Relaxed crystal structures

Nb3Tl (Pm-3n), relaxed in PBEsol:
{"group": "Pm-3n", "cell": {"a": 5.279}, "sites": [["Nb", "6c", 0.25, 0, 0.5], ["Tl", "2a", 0, 0, 0]]}

Mo3Pt (Pm-3n), relaxed in PBEsol:
{"group": "Pm-3n", "cell": {"a": 4.956}, "sites": [["Mo", "6c", 0.25, 0, 0.5], ["Pt", "2a", 0, 0, 0]]}
